Relaxed crystal structures

HfGe3 (P-3m1), relaxed in r2SCAN:
{"group": "P-3m1", "cell": {"a": 3.854, "c": 6.024}, "sites": [["Hf", "1a", 0, 0, 0], ["Ge", "1b", 0, 0, 0.5], ["Ge", "2d", "1/3", "2/3", 0.2651]]}

HfGe3 (Cmcm), relaxed in r2SCAN:
{"group": "Cmcm", "cell": {"a": 3.851, "b": 19.6, "c": 3.819}, "sites": [["Hf", "4c", 0, 0.4172, 0.25], ["Ge", "4c", 0, 0.0453, 0.25], ["Ge", "4c", 0, 0.8132, 0.25], ["Ge", "4c", 0, 0.6873, 0.25]]}

HfGe3 (Cmcm), relaxed in r2SCAN:
{"group": "Cmcm", "cell": {"a": 3.675, "b": 22.38, "c": 3.786}, "sites": [["Hf", "4c", 0, 0.8459, 0.25], ["Ge", "4c", 0, 0.0365, 0.25], ["Ge", "4c", 0, 0.6105, 0.25], ["Ge", "4c", 0, 0.2486, 0.25]]}

HfGe5 (Cmcm), no spin, relaxed in r2SCAN:
{"group": "Cmcm", "cell": {"a": 3.768, "b": 33.637, "c": 3.881}, "sites": [["Hf", "4c", 0, 0.6873, 0.25], ["Ge", "4c", 0, 0.0218, 0.25], ["Ge", "4c", 0, 0.5662, 0.25], ["Ge", "4c", 0, 0.3895, 0.25], ["Ge", "4c", 0, 0.8407, 0.25], ["Ge", "4c", 0, 0.2508, 0.25]]}

HfGe3 (I4/mmm), relaxed in r2SCAN:
{"group": "I4/mmm", "cell": {"a": 3.901, "c": 9.506}, "sites": [["Hf", "2a", 0, 0, 0], ["Ge", "2b", 0, 0, 0.5], ["Ge", "4d", 0, 0.5, 0.25]]}

HfGe3 (Pmma), relaxed in r2SCAN:
{"group": "Pmma", "cell": {"a": 3.79, "b": 3.83, "c": 104.534}, "sites": [["Ge", "2e", 0.25, 0, 0.0085], ["Hf", "2f", 0.75, 0.5, 0.015], ["Ge", "2f", 0.25, 0.5, 0.0357], ["Ge", "2e", 0.75, 0, 0.0356], ["Hf", "2e", 0.25, 0, 0.0562], ["Ge", "2f", 0.75, 0.5, 0.0627], ["Ge", "2f", 0.25, 0.5, 0.0798], ["Hf", "2e", 0.75, 0, 0.0863], ["Ge", "2e", 0.25, 0, 0.1069], ["Ge", "2f", 0.75, 0.5, 0.1069], ["Hf", "2f", 0.25, 0.5, 0.1275], ["Ge", "2e", 0.75, 0, 0.134], ["Ge", "2e", 0.25, 0, 0.1511], ["Hf", "2f", 0.75, 0.5, 0.1576], ["Ge", "2f", 0.25, 0.5, 0.1782], ["Ge", "2e", 0.75, 0, 0.1781], ["Hf", "2e", 0.25, 0, 0.1988], ["Ge", "2f", 0.75, 0.5, 0.2053], ["Ge", "2f", 0.25, 0.5, 0.2223], ["Hf", "2e", 0.75, 0, 0.2288], ["Ge", "2e", 0.25, 0, 0.2495], ["Ge", "2f", 0.75, 0.5, 0.2494], ["Hf", "2f", 0.25, 0.5, 0.27], ["Ge", "2e", 0.75, 0, 0.2767], ["Ge", "2e", 0.25, 0, 0.2938], ["Hf", "2f", 0.75, 0.5, 0.3001], ["Ge", "2f", 0.25, 0.5, 0.3209], ["Ge", "2e", 0.75, 0, 0.3207], ["Hf", "2e", 0.25, 0, 0.3408], ["Ge", "2f", 0.75, 0.5, 0.3502], ["Ge", "2f", 0.25, 0.5, 0.3658], ["Ge", "2e", 0.25, 0, 0.3802], ["Ge", "2e", 0.75, 0, 0.3944], ["Ge", "2f", 0.75, 0.5, 0.4085], ["Ge", "2f", 0.25, 0.5, 0.4227], ["Ge", "2e", 0.25, 0, 0.4367], ["Ge", "2e", 0.75, 0, 0.4508], ["Ge", "2f", 0.75, 0.5, 0.4648], ["Ge", "2f", 0.25, 0.5, 0.479], ["Ge", "2e", 0.25, 0, 0.4929]]}

HfGe3 (Cmcm), relaxed in r2SCAN:
{"group": "Cmcm", "cell": {"a": 3.838, "b": 206.898, "c": 3.801}, "sites": [["Ge", "4c", 0, 0.0036, 0.25], ["Ge", "4c", 0, 0.5106, 0.25], ["Ge", "4c", 0, 0.4822, 0.25], ["Ge", "4c", 0, 0.9752, 0.25], ["Ge", "4c", 0, 0.032, 0.25], ["Ge", "4c", 0, 0.539, 0.25], ["Ge", "4c", 0, 0.4538, 0.25], ["Ge", "4c", 0, 0.9467, 0.25], ["Ge", "4c", 0, 0.0612, 0.25], ["Ge", "4c", 0, 0.5698, 0.25], ["Ge", "4c", 0, 0.9291, 0.25], ["Hf", "4c", 0, 0.4194, 0.25], ["Ge", "4c", 0, 0.0838, 0.25], ["Ge", "4c", 0, 0.9075, 0.25], ["Hf", "4c", 0, 0.5959, 0.25], ["Ge", "4c", 0, 0.1062, 0.25], ["Ge", "4c", 0, 0.3937, 0.25], ["Hf", "4c", 0, 0.8834, 0.25], ["Ge", "4c", 0, 0.6199, 0.25], ["Ge", "4c", 0, 0.3715, 0.25], ["Hf", "4c", 0, 0.1318, 0.25], ["Ge", "4c", 0, 0.6422, 0.25], ["Ge", "4c", 0, 0.8578, 0.25], ["Hf", "4c", 0, 0.3474, 0.25], ["Ge", "4c", 0, 0.1559, 0.25], ["Ge", "4c", 0, 0.8355, 0.25], ["Hf", "4c", 0, 0.6678, 0.25], ["Ge", "4c", 0, 0.1781, 0.25], ["Ge", "4c", 0, 0.3219, 0.25], ["Hf", "4c", 0, 0.8115, 0.25], ["Ge", "4c", 0, 0.6918, 0.25], ["Ge", "4c", 0, 0.2996, 0.25], ["Hf", "4c", 0, 0.2037, 0.25], ["Ge", "4c", 0, 0.7141, 0.25], ["Ge", "4c", 0, 0.7859, 0.25], ["Hf", "4c", 0, 0.2756, 0.25], ["Ge", "4c", 0, 0.2277, 0.25], ["Ge", "4c", 0, 0.7637, 0.25], ["Hf", "4c", 0, 0.7396, 0.25], ["Ge", "4c", 0, 0.25, 0.25]]}

HfGe3 (Pmma), relaxed in r2SCAN:
{"group": "Pmma", "cell": {"a": 3.671, "b": 3.956, "c": 11.537}, "sites": [["Ge", "2e", 0.25, 0, 0.0889], ["Hf", "2f", 0.75, 0.5, 0.1181], ["Ge", "2f", 0.25, 0.5, 0.3082], ["Ge", "2e", 0.25, 0, 0.4311]]}

HfGe3 (Cmcm), relaxed in r2SCAN:
{"group": "Cmcm", "cell": {"a": 3.795, "b": 209.902, "c": 3.839}, "sites": [["Ge", "4c", 0, 0.0035, 0.25], ["Ge", "4c", 0, 0.5105, 0.25], ["Ge", "4c", 0, 0.4825, 0.25], ["Ge", "4c", 0, 0.9755, 0.25], ["Ge", "4c", 0, 0.0315, 0.25], ["Ge", "4c", 0, 0.5385, 0.25], ["Ge", "4c", 0, 0.4545, 0.25], ["Ge", "4c", 0, 0.9474, 0.25], ["Ge", "4c", 0, 0.0596, 0.25], ["Ge", "4c", 0, 0.5667, 0.25], ["Ge", "4c", 0, 0.4263, 0.25], ["Hf", "4c", 0, 0.9159, 0.25], ["Ge", "4c", 0, 0.585, 0.25], ["Ge", "4c", 0, 0.0946, 0.25], ["Hf", "4c", 0, 0.402, 0.25], ["Ge", "4c", 0, 0.6083, 0.25], ["Ge", "4c", 0, 0.8918, 0.25], ["Hf", "4c", 0, 0.1185, 0.25], ["Ge", "4c", 0, 0.3784, 0.25], ["Ge", "4c", 0, 0.8698, 0.25], ["Hf", "4c", 0, 0.6335, 0.25], ["Ge", "4c", 0, 0.1437, 0.25], ["Ge", "4c", 0, 0.3563, 0.25], ["Hf", "4c", 0, 0.8461, 0.25], ["Ge", "4c", 0, 0.6572, 0.25], ["Ge", "4c", 0, 0.1657, 0.25], ["Hf", "4c", 0, 0.3311, 0.25], ["Ge", "4c", 0, 0.6791, 0.25], ["Ge", "4c", 0, 0.8208, 0.25], ["Hf", "4c", 0, 0.1894, 0.25], ["Ge", "4c", 0, 0.3074, 0.25], ["Ge", "4c", 0, 0.7989, 0.25], ["Hf", "4c", 0, 0.7043, 0.25], ["Ge", "4c", 0, 0.2146, 0.25], ["Ge", "4c", 0, 0.2854, 0.25], ["Hf", "4c", 0, 0.7752, 0.25], ["Ge", "4c", 0, 0.728, 0.25], ["Ge", "4c", 0, 0.2365, 0.25], ["Hf", "4c", 0, 0.2602, 0.25], ["Ge", "4c", 0, 0.75, 0.25]]}

HfGe3 (Imma), relaxed in r2SCAN:
{"group": "Imma", "cell": {"a": 3.792, "b": 3.816, "c": 126.055}, "sites": [["Hf", "4e", 0, 0.25, 0.0125], ["Hf", "4e", 0, 0.25, 0.1646], ["Hf", "4e", 0, 0.25, 0.4283], ["Hf", "4e", 0, 0.25, 0.5466], ["Hf", "4e", 0, 0.25, 0.6308], ["Hf", "4e", 0, 0.25, 0.8943], ["Ge", "4e", 0, 0.25, 0.0521], ["Ge", "4e", 0, 0.25, 0.0887], ["Ge", "4e", 0, 0.25, 0.1255], ["Ge", "4e", 0, 0.25, 0.1973], ["Ge", "4e", 0, 0.25, 0.2441], ["Ge", "4e", 0, 0.25, 0.291], ["Ge", "4e", 0, 0.25, 0.3521], ["Ge", "4e", 0, 0.25, 0.3887], ["Ge", "4e", 0, 0.25, 0.4704], ["Ge", "4e", 0, 0.25, 0.507], ["Ge", "4e", 0, 0.25, 0.5887], ["Ge", "4e", 0, 0.25, 0.6723], ["Ge", "4e", 0, 0.25, 0.7208], ["Ge", "4e", 0, 0.25, 0.7675], ["Ge", "4e", 0, 0.25, 0.8147], ["Ge", "4e", 0, 0.25, 0.852], ["Ge", "4e", 0, 0.25, 0.9338], ["Ge", "4e", 0, 0.25, 0.9704]]}
